Relaxed structures from a DFT study of S on Ge's site in free-standing monolayer GeS (puckered)

They can include metastable forms and reference structures, such as a clean host or a free molecule. Learned potentials proposed many of the starting structures, and made any amorphous part.

A slab (Ge49S51, charge +2), relaxed in HSE06:
100
Lattice="17.7165 0 0 0 23.2662 0 0 0 19" pbc="T T F"
S 5.402 21.567 7.693
S 15.857 21.564 7.688
Ge 7.2 23.232 7.726
Ge 14.061 23.231 7.723
Ge 10.63 23.258 7.831
Ge 3.552 18.347 8.031
Ge 17.71 18.345 8.028
S 1.772 3.115 8.237
Ge 10.631 4.843 8.239
S 8.91 21.622 8.204
S 12.35 21.621 8.203
S 8.863 3.157 8.337
S 12.398 3.157 8.335
Ge 6.981 4.64 8.342
Ge 14.281 4.64 8.339
Ge 7.108 18.516 8.272
Ge 14.152 18.515 8.269
S 1.774 21.728 8.276
Ge 0.11 0.203 8.416
Ge 3.438 0.202 8.418
Ge 3.641 4.689 8.357
Ge 17.62 4.689 8.356
Ge 10.63 18.587 8.379
S 5.237 2.898 8.59
S 16.025 2.898 8.588
Ge 0.009 9.235 8.624
Ge 3.535 9.235 8.625
Ge 7.07 9.243 8.625
Ge 10.63 9.211 8.608
Ge 14.19 9.244 8.624
Ge 3.552 13.814 8.577
Ge 7.105 13.84 8.63
Ge 14.156 13.839 8.629
Ge 17.71 13.814 8.577
Ge 10.63 13.853 8.659
S 1.773 16.873 8.652
S 5.361 16.918 8.674
S 15.9 16.918 8.672
S 1.772 7.605 8.88
S 5.306 7.625 8.892
S 8.834 7.599 8.851
S 12.427 7.6 8.851
S 15.955 7.625 8.89
S 8.844 17.043 8.907
S 12.416 17.043 8.905
S 1.772 12.251 8.978
S 5.329 12.257 8.996
S 8.873 12.262 9.029
S 12.388 12.262 9.028
S 15.932 12.257 8.994
S 1.769 1.723 9.763
Ge 5.192 21.009 9.801
Ge 16.068 21.008 9.795
S 7.231 0.604 10.084
S 14.031 0.604 10.081
S 10.631 0.706 10.143
S 3.583 19.486 10.217
S 17.678 19.486 10.214
S 10.631 19.606 10.54
S 6.945 19.803 10.51
S 14.316 19.802 10.507
Ge 8.885 2.285 10.553
Ge 12.378 2.284 10.551
S 10.631 5.174 10.62
Ge 1.772 21.134 10.58
Ge 8.904 21.327 10.6
Ge 12.357 21.326 10.599
S 0.015 5.123 10.682
S 3.529 5.123 10.684
S 7.067 5.138 10.689
S 14.194 5.138 10.687
S 4.214 22.856 10.685
S 17.046 22.854 10.681
Ge 5.403 1.918 10.776
Ge 15.86 1.916 10.773
S 0.002 14.709 10.837
S 3.542 14.709 10.838
S 10.631 9.844 10.934
S 0.006 9.896 10.943
S 3.538 9.896 10.944
S 7.086 9.878 10.95
S 14.175 9.879 10.949
S 7.071 14.704 10.898
S 10.63 14.721 10.933
S 14.189 14.704 10.896
Ge 1.772 16.306 11.033
Ge 1.772 6.729 11.118
Ge 5.292 6.727 11.128
Ge 8.846 6.744 11.096
Ge 12.415 6.744 11.095
Ge 15.969 6.727 11.126
Ge 5.307 16.323 11.055
Ge 15.954 16.324 11.053
Ge 8.842 16.299 11.228
Ge 12.419 16.3 11.226
Ge 1.772 11.5 11.283
Ge 5.316 11.486 11.294
Ge 8.871 11.455 11.312
Ge 12.39 11.456 11.312
Ge 15.945 11.487 11.292

A slab (Ge49S51, charge +2), relaxed in HSE06:
100
Lattice="17.7165 0 0 0 23.2662 0 0 0 19" pbc="T T F"
S 15.885 21.696 7.921
Ge 3.535 23.148 7.941
Ge 13.953 0.104 8.028
Ge 6.999 0.013 8.101
Ge 10.452 0.046 8.097
Ge 0.012 18.412 8.093
Ge 7.13 4.799 8.223
Ge 3.554 18.443 8.178
Ge 7.089 18.487 8.215
Ge 10.634 4.716 8.267
Ge 3.581 4.858 8.265
Ge 10.625 18.602 8.299
Ge 14.181 18.579 8.284
S 1.869 3.057 8.441
S 5.323 3.202 8.418
Ge 14.266 4.493 8.417
Ge 17.614 4.546 8.431
Ge 10.691 9.216 8.405
Ge 14.2 9.176 8.432
Ge 17.679 9.213 8.422
Ge 3.516 9.265 8.385
Ge 7.119 9.28 8.375
Ge 3.533 13.841 8.366
Ge 14.173 13.839 8.415
Ge 17.693 13.82 8.379
Ge 7.113 13.862 8.38
Ge 10.668 13.859 8.407
S 1.763 21.619 8.418
S 5.262 21.631 8.445
S 12.27 21.704 8.364
Ge 0.022 0.019 8.506
S 12.378 3.016 8.522
S 8.838 3.11 8.472
S 8.744 21.67 8.452
S 1.744 16.883 8.591
S 5.325 16.874 8.577
S 1.751 7.622 8.697
S 8.884 7.643 8.679
S 12.438 7.56 8.718
S 5.32 7.672 8.652
S 1.758 12.246 8.725
S 5.324 12.269 8.721
S 8.894 12.271 8.741
S 8.895 16.963 8.656
S 15.909 16.978 8.653
S 16.009 2.761 8.783
S 15.957 7.554 8.753
S 12.417 12.249 8.767
S 15.929 12.238 8.752
S 12.447 17.081 8.784
Ge 16.075 20.992 10.021
S 3.513 0.815 10.257
S 1.854 2.029 10.25
S 13.941 0.554 10.399
S 10.483 0.705 10.421
S 6.961 0.784 10.391
S 17.697 19.469 10.376
S 3.537 19.244 10.453
S 7.049 19.331 10.492
S 10.612 19.482 10.54
S 10.628 5.25 10.61
S 3.557 5.322 10.583
S 7.087 5.322 10.575
S 14.293 19.785 10.606
Ge 5.302 2.488 10.696
S 0.035 5.187 10.692
S 14.188 5.168 10.706
S -0.001 9.912 10.725
S 3.545 9.928 10.695
S 7.1 9.932 10.689
S 10.651 9.899 10.715
S 14.183 9.887 10.736
S 3.532 14.633 10.656
S 7.102 14.645 10.665
S 14.184 14.637 10.713
S 17.701 14.616 10.672
S 10.654 14.664 10.699
Ge 1.887 20.958 10.733
Ge 12.257 21.258 10.726
Ge 12.255 2.272 10.791
Ge 8.756 2.365 10.753
Ge 5.268 20.878 10.771
Ge 8.758 21.01 10.788
Ge 5.33 6.945 10.941
Ge 1.757 16.212 10.938
Ge 5.316 16.245 10.918
S 17.064 22.846 10.852
Ge 15.815 1.844 10.995
Ge 12.418 6.819 11.003
Ge 15.957 6.791 11.034
Ge 1.763 6.886 10.977
Ge 8.879 6.898 10.965
Ge 1.767 11.527 11.032
Ge 5.322 11.538 11.02
Ge 8.886 11.52 11.037
Ge 15.954 16.217 10.992
Ge 8.864 16.262 10.976
Ge 12.419 11.496 11.066
Ge 15.94 11.503 11.059
Ge 12.422 16.225 11.079

A slab (Ge49S51, charge +1, net moment 1 μB), relaxed in HSE06:
100
Lattice="17.7165 0 0 0 23.2662 0 0 0 19" pbc="T T F"
S 15.849 21.681 7.93
Ge 14.007 23.259 8.021
Ge 0.035 18.476 8.111
Ge 3.535 4.787 8.222
Ge 3.687 23.174 8.196
Ge 7.057 23.21 8.203
Ge 10.49 23.245 8.17
S 1.794 3.203 8.32
Ge 7.055 4.691 8.268
Ge 10.62 4.681 8.31
Ge 3.567 18.491 8.253
Ge 7.115 18.486 8.276
Ge 10.634 18.586 8.345
Ge 14.174 18.638 8.303
Ge 17.604 4.536 8.404
Ge 10.665 9.207 8.406
Ge 14.182 9.196 8.428
Ge 17.677 9.215 8.402
Ge 3.513 9.257 8.373
Ge 7.104 9.278 8.388
Ge 17.695 13.85 8.356
Ge 3.534 13.871 8.362
Ge 7.108 13.888 8.385
Ge 10.666 13.887 8.408
Ge 14.172 13.864 8.391
S 12.264 21.626 8.418
S 5.259 3.085 8.496
S 8.824 3.068 8.53
Ge 14.295 4.439 8.453
S 5.353 21.536 8.523
S 8.789 21.603 8.549
S 12.365 3.002 8.569
S 1.761 16.917 8.6
S 5.326 16.892 8.601
S 15.924 17.024 8.621
S 1.844 21.716 8.606
S 1.746 7.625 8.685
S 8.86 7.636 8.69
S 12.422 7.574 8.721
S 5.317 7.685 8.67
S 1.757 12.275 8.699
S 5.32 12.292 8.704
S 8.89 12.298 8.727
S 12.415 12.272 8.742
S 15.93 12.263 8.718
S 8.905 16.927 8.664
S 15.936 7.593 8.751
S 12.459 17.068 8.774
Ge 0.35 0.302 8.923
S 16.006 2.727 8.857
Ge 16.069 21.022 10
S 13.926 0.5 10.404
S 17.697 19.481 10.379
S 3.648 0.571 10.544
S 6.993 0.742 10.484
S 10.498 0.672 10.481
S 3.555 19.226 10.541
S 1.861 1.543 10.561
S 3.532 5.317 10.569
S 7.055 5.3 10.598
S 10.613 5.259 10.639
S 17.699 14.643 10.643
S 7.096 19.244 10.569
S 10.641 19.393 10.604
S 14.315 19.744 10.618
S 0.016 5.239 10.685
S 14.185 5.199 10.721
S 10.64 9.928 10.706
S 14.174 9.927 10.725
S 17.713 9.94 10.7
S 3.534 9.956 10.677
S 7.094 9.966 10.693
S 3.526 14.644 10.655
S 7.097 14.642 10.675
S 10.666 14.658 10.702
S 14.201 14.657 10.683
Ge 12.28 2.227 10.819
Ge 8.776 2.33 10.809
Ge 5.295 2.428 10.782
Ge 5.33 20.822 10.844
Ge 12.289 21.191 10.767
Ge 1.756 16.234 10.927
Ge 5.316 16.245 10.931
Ge 15.96 16.259 10.943
Ge 1.89 20.94 10.87
Ge 8.805 20.925 10.872
Ge 12.413 6.829 11.005
Ge 15.957 6.824 11.036
Ge 1.759 6.881 10.974
Ge 5.288 6.917 10.951
Ge 8.843 6.882 10.971
Ge 12.408 11.529 11.04
Ge 15.941 11.534 11.024
Ge 1.76 11.552 11.003
Ge 5.309 11.562 11.001
Ge 8.88 11.55 11.021
Ge 8.872 16.252 10.977
S 17.005 22.784 11.048
Ge 15.764 1.785 11.07
Ge 12.432 16.237 11.054

A slab (Ge49S51), relaxed in HSE06:
100
Lattice="17.7165 0 0 0 23.2662 0 0 0 19" pbc="T T F"
Ge 7.02 18.49 8.043
Ge 10.553 18.488 8.022
Ge 3.407 23.108 7.988
Ge 10.767 4.616 8.131
Ge 7.238 4.731 8.067
Ge 3.707 4.885 8.061
Ge 14.239 9.221 8.126
Ge 3.563 9.309 8.081
Ge 7.184 9.331 8.073
Ge 10.735 9.264 8.099
Ge 17.711 9.255 8.117
Ge 3.528 13.891 8.08
Ge 7.086 13.875 8.058
Ge 10.637 13.907 8.064
Ge 14.185 13.936 8.088
Ge 17.711 13.922 8.101
Ge 3.514 18.532 8.122
Ge 14.094 18.549 8.082
Ge 14.093 23.11 8.11
Ge 7.019 23.25 8.074
Ge 10.573 23.188 8.084
Ge 17.679 18.621 8.174
S 5.408 3.183 8.312
Ge 14.335 4.451 8.272
Ge 17.664 4.549 8.279
S 8.779 16.886 8.348
S 12.322 16.884 8.319
S 8.94 3.058 8.384
S 1.995 3.152 8.39
S 12.477 7.626 8.443
S 1.795 7.674 8.397
S 5.388 7.738 8.352
S 8.94 7.692 8.394
S 1.758 12.291 8.395
S 5.305 12.273 8.364
S 8.873 12.278 8.357
S 12.426 12.318 8.383
S 15.948 12.317 8.407
S 5.269 16.884 8.368
S 1.726 16.97 8.428
S 15.926 16.987 8.406
S 12.289 21.536 8.374
S 15.83 21.467 8.379
S 8.758 21.621 8.371
S 12.477 2.952 8.49
S 15.995 7.606 8.474
S 1.726 21.529 8.474
S 5.226 21.671 8.461
Ge 17.597 23.157 8.463
S 16.077 2.837 8.731
S 7.056 0.772 10.341
S 3.534 0.895 10.262
S 2.113 2.389 10.304
S 7.02 19.244 10.341
S 10.513 19.208 10.317
S 14.053 0.495 10.434
S 10.568 0.639 10.384
S 10.7 5.341 10.421
S 7.167 5.413 10.369
S 3.652 5.472 10.354
S 0.016 9.987 10.403
S 3.564 9.98 10.38
S 7.129 10.001 10.374
S 10.68 10.003 10.384
S 14.205 9.992 10.403
S 3.521 14.596 10.377
S 7.063 14.562 10.356
S 10.6 14.603 10.358
S 17.694 14.637 10.392
S 14.15 14.663 10.376
S 3.539 19.196 10.424
S 14.046 19.171 10.358
S 0.106 5.333 10.508
S 14.24 5.3 10.517
S 17.671 19.319 10.486
Ge 5.38 2.463 10.599
Ge 12.351 16.259 10.631
Ge 8.887 2.316 10.67
Ge 12.475 6.931 10.747
Ge 1.837 7.023 10.697
Ge 8.957 6.988 10.693
Ge 5.426 7.069 10.656
Ge 1.786 11.593 10.69
Ge 5.338 11.597 10.666
Ge 8.902 11.615 10.662
Ge 12.44 11.615 10.682
Ge 15.963 11.605 10.701
Ge 1.757 16.219 10.708
Ge 5.302 16.184 10.666
Ge 8.817 16.187 10.653
Ge 15.919 16.267 10.692
Ge 5.263 20.806 10.736
Ge 8.791 20.839 10.651
Ge 12.313 20.773 10.669
Ge 15.838 20.938 10.72
S 17.481 0.057 10.772
Ge 12.392 2.167 10.763
Ge 16.002 6.915 10.78
Ge 1.772 20.848 10.773
Ge 15.978 1.835 11.012

A slab (Ge49S51), relaxed in HSE06:
100
Lattice="17.7165 0 0 0 23.2662 0 0 0 19" pbc="T T F"
S 1.772 3.237 7.931
Ge 3.567 4.669 7.97
Ge 17.693 4.669 7.97
Ge 7.041 4.469 8.21
Ge 14.22 4.469 8.21
Ge 7.104 9.243 8.245
Ge 14.157 9.244 8.245
Ge 3.559 9.268 8.189
Ge 17.702 9.268 8.189
Ge 10.631 4.523 8.256
Ge 10.63 9.184 8.258
Ge 3.553 13.92 8.299
Ge 7.106 13.912 8.316
Ge 10.63 13.911 8.322
Ge 14.155 13.912 8.316
Ge 17.708 13.92 8.299
S 1.772 7.666 8.432
Ge 3.556 18.56 8.385
Ge 7.085 18.596 8.394
Ge 10.63 18.632 8.422
Ge 14.176 18.596 8.395
Ge 17.705 18.56 8.385
Ge 0.088 23.219 8.421
Ge 3.456 23.22 8.42
Ge 7.057 0.03 8.452
Ge 10.631 0.003 8.456
Ge 14.203 0.03 8.453
S 5.241 2.88 8.498
S 16.02 2.88 8.498
S 8.847 7.586 8.541
S 12.414 7.587 8.541
S 5.327 7.663 8.504
S 15.934 7.663 8.504
S 8.855 2.916 8.607
S 12.406 2.916 8.607
S 1.772 12.318 8.569
S 5.328 12.311 8.582
S 8.87 12.298 8.607
S 12.391 12.298 8.608
S 15.933 12.311 8.582
S 1.772 16.962 8.66
S 5.334 16.961 8.669
S 8.866 17.011 8.691
S 12.394 17.011 8.691
S 15.927 16.96 8.67
S 1.772 21.527 8.726
S 5.271 21.705 8.8
S 8.835 21.682 8.779
S 12.426 21.682 8.779
S 15.99 21.705 8.801
S 0.039 5.29 10.358
S 3.505 5.29 10.357
S 7.031 5.244 10.488
S 14.23 5.245 10.488
S 10.63 5.275 10.534
S 0.005 9.947 10.504
S 3.539 9.946 10.503
S 7.09 9.938 10.547
S 14.171 9.938 10.548
S 10.63 9.905 10.553
S 3.548 14.6 10.607
S 7.099 14.605 10.621
S 10.63 14.624 10.623
S 14.162 14.605 10.621
S 17.713 14.6 10.607
S 10.631 0.745 10.736
S 7.006 0.808 10.727
S 14.255 0.808 10.727
Ge 1.772 6.887 10.726
S 3.557 19.226 10.7
S 17.704 19.225 10.7
S 7.082 19.297 10.7
S 10.63 19.329 10.727
S 14.178 19.297 10.701
S 0.105 0.567 10.794
S 3.438 0.567 10.794
Ge 5.234 2.466 10.821
Ge 16.026 2.466 10.822
Ge 5.243 6.864 10.78
Ge 8.815 6.854 10.82
Ge 12.445 6.854 10.82
Ge 16.017 6.864 10.78
Ge 1.772 11.543 10.848
Ge 8.851 2.383 10.947
Ge 12.411 2.383 10.947
Ge 5.309 11.536 10.86
Ge 8.868 11.521 10.886
Ge 12.393 11.521 10.886
Ge 15.952 11.536 10.861
Ge 1.772 16.193 10.943
Ge 5.322 16.196 10.95
Ge 8.858 16.215 10.965
Ge 12.403 16.215 10.965
Ge 15.939 16.196 10.95
Ge 1.772 20.802 11.024
Ge 8.845 20.921 11.046
Ge 12.416 20.921 11.046
S 1.771 1.776 11.067
Ge 5.297 20.847 11.069
Ge 15.964 20.847 11.069

A slab (Ge49S51, charge -1, net moment 1 μB), relaxed in r2SCAN+rVV10:
100
Lattice="17.6653 0 0 0 23.0312 0 0 0 19" pbc="T T F"
S 1.765 3.31 7.943
Ge 3.734 4.73 8.194
Ge 17.463 4.731 8.192
Ge 7.035 4.494 8.298
Ge 14.164 4.492 8.295
Ge 10.6 4.562 8.271
Ge 14.125 22.85 8.26
Ge 7.077 22.852 8.262
Ge 10.601 22.886 8.293
Ge 3.544 9.23 8.368
Ge 7.077 9.233 8.392
Ge 10.6 9.21 8.378
Ge 14.123 9.234 8.393
Ge 17.656 9.23 8.368
Ge 7.057 13.81 8.449
Ge 14.143 13.811 8.449
Ge 10.6 18.285 8.379
Ge 7.084 18.366 8.423
Ge 14.117 18.369 8.424
Ge 0.005 13.823 8.458
Ge 3.53 13.823 8.458
Ge 10.6 13.806 8.454
Ge 0.005 18.443 8.466
Ge 3.532 18.442 8.465
Ge 0.029 0.055 8.605
Ge 3.516 0.051 8.607
S 5.239 2.923 8.626
S 8.842 2.942 8.556
S 12.356 2.941 8.555
S 15.96 2.921 8.623
S 1.767 7.61 8.595
S 5.31 7.626 8.647
S 8.829 7.603 8.638
S 12.371 7.603 8.638
S 15.889 7.627 8.647
S 5.355 21.252 8.571
S 8.863 21.281 8.626
S 12.338 21.279 8.626
S 15.847 21.25 8.565
S 1.767 12.205 8.736
S 5.288 12.198 8.735
S 8.823 12.194 8.73
S 12.378 12.195 8.73
S 15.912 12.199 8.735
S 8.832 16.691 8.706
S 12.369 16.692 8.706
S 5.282 16.794 8.739
S 15.919 16.796 8.739
S 1.77 21.415 8.725
S 1.768 16.82 8.779
S 1.765 2.033 9.557
S 7.121 0.62 10.543
S 14.079 0.618 10.543
S 0.029 5.225 10.507
S 3.505 5.224 10.508
S 10.601 0.626 10.571
S 7.062 5.238 10.59
S 10.6 5.248 10.578
S 14.139 5.237 10.587
S 0.008 9.861 10.684
S 3.527 9.86 10.684
S 7.065 9.868 10.705
S 10.6 9.872 10.69
S 14.135 9.869 10.705
S 7.05 14.481 10.747
S 14.151 14.482 10.747
S 7.104 19.029 10.701
S 10.6 19.002 10.667
S 14.099 19.03 10.703
S 3.552 19.162 10.742
S 17.65 19.164 10.743
S 10.6 14.448 10.755
S 0.006 14.499 10.756
S 3.529 14.498 10.756
S 3.738 0.331 10.918
S 17.461 0.329 10.916
Ge 8.839 2.221 10.854
Ge 12.362 2.22 10.853
Ge 1.767 6.839 10.865
Ge 5.278 6.809 10.915
Ge 8.828 6.837 10.916
Ge 12.374 6.836 10.915
Ge 15.921 6.809 10.915
Ge 8.854 20.627 10.943
Ge 12.347 20.627 10.943
Ge 5.344 20.785 10.878
Ge 15.86 20.79 10.872
Ge 5.272 2.099 10.983
Ge 15.928 2.099 10.979
Ge 1.768 11.468 11.016
Ge 5.291 11.468 11.017
Ge 8.834 11.478 11.016
Ge 12.366 11.478 11.016
Ge 15.909 11.469 11.017
Ge 5.298 16.117 11.033
Ge 8.836 16.083 11.014
Ge 12.364 16.084 11.014
Ge 15.903 16.119 11.033
Ge 1.769 20.785 11.02
Ge 1.768 16.12 11.057

A slab (Ge49S51, charge -1, net moment 1 μB), relaxed in r2SCAN+rVV10:
100
Lattice="17.6653 0 0 0 23.0312 0 0 0 19" pbc="T T F"
Ge 3.537 9.178 8.046
Ge 17.642 9.168 8.039
Ge 0 13.793 7.992
Ge 3.532 13.785 8.006
Ge 7.064 13.779 8.001
Ge 10.595 13.794 7.987
Ge 14.128 13.8 7.982
Ge 0.003 18.422 8.02
Ge 7.041 18.395 8.02
Ge 10.581 18.376 7.983
Ge 14.116 18.389 7.981
Ge 10.593 22.941 8.04
Ge 14.123 22.916 8.007
Ge 10.593 4.528 8.14
Ge 14.195 4.496 8.138
Ge 3.545 4.605 8.102
Ge 10.613 9.13 8.056
Ge 14.134 9.141 8.052
Ge 7.102 9.181 8.055
Ge 3.536 18.416 8.06
Ge 7.087 0.021 8.208
Ge 0.018 4.523 8.169
Ge 7.03 4.5 8.216
S 12.345 16.748 8.247
S 15.861 21.277 8.245
Ge 17.637 22.994 8.184
Ge 3.485 0.019 8.302
S 1.765 12.178 8.303
S 5.296 12.17 8.306
S 8.836 12.177 8.299
S 12.364 12.189 8.289
S 15.895 12.19 8.291
S 1.771 16.796 8.306
S 5.289 16.771 8.31
S 8.797 16.773 8.279
S 15.908 16.788 8.267
S 8.822 21.336 8.31
S 12.341 21.312 8.28
S 12.38 2.937 8.409
S 1.812 3.083 8.431
S 8.838 7.548 8.398
S 12.379 7.537 8.391
S 1.755 7.585 8.371
S 5.327 7.604 8.379
S 15.9 7.556 8.398
S 1.79 21.366 8.406
S 8.826 2.937 8.493
S 15.956 2.904 8.47
S 5.264 21.459 8.469
S 5.221 2.962 8.612
S 14.118 0.537 10.312
S 10.649 0.556 10.348
S 3.53 9.905 10.334
S 7.082 9.917 10.342
S 10.611 9.902 10.332
S 14.13 9.913 10.329
S 17.655 9.915 10.325
S 3.526 14.478 10.303
S 7.062 14.467 10.296
S 10.59 14.49 10.28
S 14.128 14.501 10.272
S 17.659 14.49 10.283
S 10.584 19.02 10.28
S 14.113 19.021 10.271
S 7.067 19.058 10.326
S 17.639 19.069 10.321
S 17.617 0.394 10.439
S 14.153 5.245 10.428
S 0.018 5.305 10.448
S 10.616 5.262 10.431
S 3.538 5.424 10.393
S 3.533 19.033 10.367
S 7.171 0.547 10.481
S 7.062 5.309 10.477
Ge 1.759 11.515 10.609
Ge 5.302 11.513 10.613
Ge 8.852 11.521 10.608
Ge 12.368 11.52 10.598
Ge 15.89 11.525 10.599
Ge 1.76 16.096 10.595
Ge 5.298 16.08 10.601
Ge 8.821 16.09 10.579
Ge 12.357 16.114 10.551
Ge 15.894 16.114 10.564
Ge 12.358 20.619 10.581
Ge 8.846 20.681 10.603
Ge 15.871 20.721 10.561
S 3.591 0.462 10.715
Ge 12.407 2.141 10.678
Ge 8.863 6.883 10.714
Ge 12.394 6.852 10.703
Ge 15.897 6.873 10.715
Ge 1.742 6.962 10.694
Ge 5.321 6.976 10.699
Ge 5.302 20.621 10.716
Ge 1.74 20.657 10.684
Ge 16.007 2.014 10.754
Ge 8.87 2.117 10.773
S 2.668 2.283 11.019
Ge 5.1 2.373 10.952

A slab (Ge49S51, charge -1, net moment 1 μB), relaxed in r2SCAN+rVV10:
100
Lattice="17.6653 0 0 0 23.0312 0 0 0 19" pbc="T T F"
Ge 0.007 13.782 8.033
Ge 3.526 13.774 8.027
Ge 7.065 13.763 8.004
Ge 10.613 13.773 7.999
Ge 14.147 13.778 8.012
Ge 10.58 18.318 7.955
Ge 7.062 18.365 7.999
Ge 14.101 18.374 7.993
Ge 10.639 9.119 8.143
Ge 7.124 9.187 8.125
Ge 3.534 18.443 8.075
Ge 17.653 18.453 8.073
Ge 14.1 22.938 8.132
Ge 10.579 22.988 8.149
Ge 14.16 9.111 8.164
Ge 17.659 9.144 8.172
Ge 3.538 9.172 8.153
S 8.811 16.709 8.243
S 12.344 16.704 8.234
Ge 7.066 23.027 8.188
Ge 10.62 4.558 8.3
S 5.292 12.159 8.336
S 8.842 12.164 8.317
S 12.385 12.165 8.325
S 1.763 16.828 8.334
S 5.281 16.773 8.292
S 15.904 16.791 8.283
S 15.818 21.274 8.31
Ge 17.609 22.976 8.338
Ge 7.028 4.527 8.365
Ge 14.224 4.495 8.382
Ge 3.597 4.607 8.37
S 1.766 12.164 8.36
S 15.913 12.173 8.353
S 12.311 21.345 8.354
S 5.311 21.386 8.359
S 8.819 21.377 8.366
Ge 3.502 23.018 8.416
Ge 0.027 4.506 8.531
S 12.398 7.521 8.53
S 1.771 7.571 8.536
S 5.345 7.613 8.476
S 8.856 7.552 8.504
S 1.758 21.347 8.456
S 8.835 2.97 8.608
S 12.391 2.956 8.602
S 15.924 7.523 8.554
S 15.968 2.901 8.802
S 5.257 2.958 8.775
S 1.896 3.004 9.046
S 0 14.512 10.313
S 3.529 14.495 10.31
S 7.058 14.469 10.29
S 10.596 14.468 10.286
S 14.134 14.5 10.293
S 7.074 19.002 10.29
S 10.569 18.967 10.258
S 14.078 18.98 10.282
S 0.004 9.935 10.438
S 3.548 9.933 10.426
S 10.62 9.932 10.402
S 14.145 9.928 10.421
S 7.095 9.95 10.4
S 3.556 19.069 10.378
S 17.62 19.067 10.377
S 14.058 0.489 10.468
S 7.099 0.562 10.51
S 10.588 0.565 10.478
Ge 12.353 16.104 10.549
S 17.534 0.211 10.623
S 7.087 5.345 10.62
S 10.619 5.285 10.589
S 3.609 5.484 10.601
Ge 12.38 11.548 10.645
Ge 8.862 11.56 10.639
Ge 1.768 16.119 10.615
Ge 5.304 16.101 10.587
Ge 8.828 16.082 10.555
Ge 15.889 16.129 10.582
Ge 8.829 20.583 10.632
Ge 12.33 20.558 10.628
Ge 5.318 20.691 10.645
Ge 15.845 20.705 10.629
S 3.657 0.224 10.747
S 14.153 5.284 10.653
S 0.031 5.359 10.739
Ge 1.775 11.548 10.677
Ge 5.319 11.553 10.656
Ge 15.901 11.551 10.671
Ge 1.743 20.665 10.732
Ge 8.874 6.923 10.834
Ge 5.384 7.048 10.814
Ge 8.824 2.146 10.869
Ge 12.374 2.118 10.856
Ge 12.383 6.893 10.858
Ge 15.889 6.935 10.893
Ge 1.797 7.025 10.872
Ge 15.973 1.87 11.03
Ge 5.157 2.036 11.045
S 2.242 2.632 10.992

A slab (Ge49S51, charge -1, net moment 1 μB), relaxed in HSE06:
100
Lattice="17.7165 0 0 0 23.2662 0 0 0 19" pbc="T T F"
Ge 0.001 13.92 7.996
Ge 3.541 13.91 8.006
Ge 7.084 13.902 7.998
Ge 10.626 13.919 7.985
Ge 14.173 13.928 7.984
Ge 10.607 18.535 7.973
Ge 0.003 18.603 8.031
Ge 7.06 18.553 8.009
Ge 14.153 18.561 7.981
Ge 10.624 23.14 8.045
Ge 14.157 23.109 8.016
Ge 10.65 9.206 8.071
Ge 14.178 9.219 8.068
Ge 17.698 9.247 8.063
Ge 3.549 9.26 8.067
Ge 7.126 9.256 8.072
Ge 3.546 18.585 8.058
Ge 0.018 4.538 8.234
Ge 7.06 4.528 8.25
Ge 10.638 4.548 8.177
Ge 14.257 4.501 8.195
Ge 3.559 4.64 8.16
S 12.378 16.911 8.233
S 15.899 21.47 8.248
Ge 17.672 23.196 8.226
Ge 7.115 23.263 8.225
Ge 3.501 -0.002 8.306
S 1.769 12.305 8.31
S 5.31 12.296 8.308
S 8.861 12.302 8.298
S 12.403 12.319 8.293
S 15.944 12.318 8.299
S 5.301 16.934 8.3
S 8.82 16.93 8.267
S 1.774 16.971 8.306
S 15.957 16.966 8.266
S 8.845 21.539 8.311
S 12.37 21.504 8.277
S 8.87 7.627 8.424
S 12.419 7.616 8.419
S 15.948 7.639 8.426
S 1.765 7.669 8.402
S 5.344 7.684 8.404
S 1.8 21.583 8.416
S 8.86 2.963 8.53
S 12.426 2.955 8.459
S 1.833 3.111 8.533
S 5.282 21.674 8.483
S 16.015 2.91 8.566
S 5.245 2.991 8.65
S 14.143 0.49 10.324
S 3.544 10.018 10.344
S 7.104 10.027 10.346
S 10.644 10.016 10.334
S 14.173 10.026 10.333
S 17.709 10.027 10.337
S 3.535 14.629 10.294
S 7.08 14.614 10.285
S 10.62 14.638 10.269
S 17.711 14.645 10.278
S 14.17 14.657 10.265
S 7.086 19.233 10.31
S 10.608 19.191 10.266
S 14.145 19.195 10.267
S 17.693 19.267 10.326
S 10.68 0.529 10.352
S 3.558 5.488 10.435
S 3.547 19.215 10.36
S 17.634 0.308 10.491
S 7.205 0.536 10.495
S 10.653 5.32 10.455
S 14.198 5.311 10.463
S 0.017 5.388 10.488
S 7.089 5.372 10.498
Ge 12.389 16.269 10.533
Ge 1.767 11.629 10.612
Ge 5.321 11.627 10.612
Ge 8.879 11.633 10.603
Ge 12.405 11.634 10.597
Ge 15.938 11.638 10.602
Ge 1.766 16.249 10.587
Ge 5.313 16.23 10.586
Ge 8.845 16.237 10.563
Ge 15.94 16.271 10.556
Ge 12.387 20.791 10.572
Ge 8.871 20.853 10.593
Ge 15.908 20.912 10.562
S 3.622 0.463 10.721
Ge 12.443 2.103 10.708
Ge 8.895 6.942 10.733
Ge 12.431 6.914 10.725
Ge 15.941 6.949 10.741
Ge 1.757 7.034 10.722
Ge 5.347 7.042 10.721
Ge 1.753 20.849 10.686
Ge 5.321 20.796 10.717
Ge 16.033 1.943 10.821
Ge 8.912 2.098 10.793
S 2.676 2.264 11.027
Ge 5.138 2.353 10.971
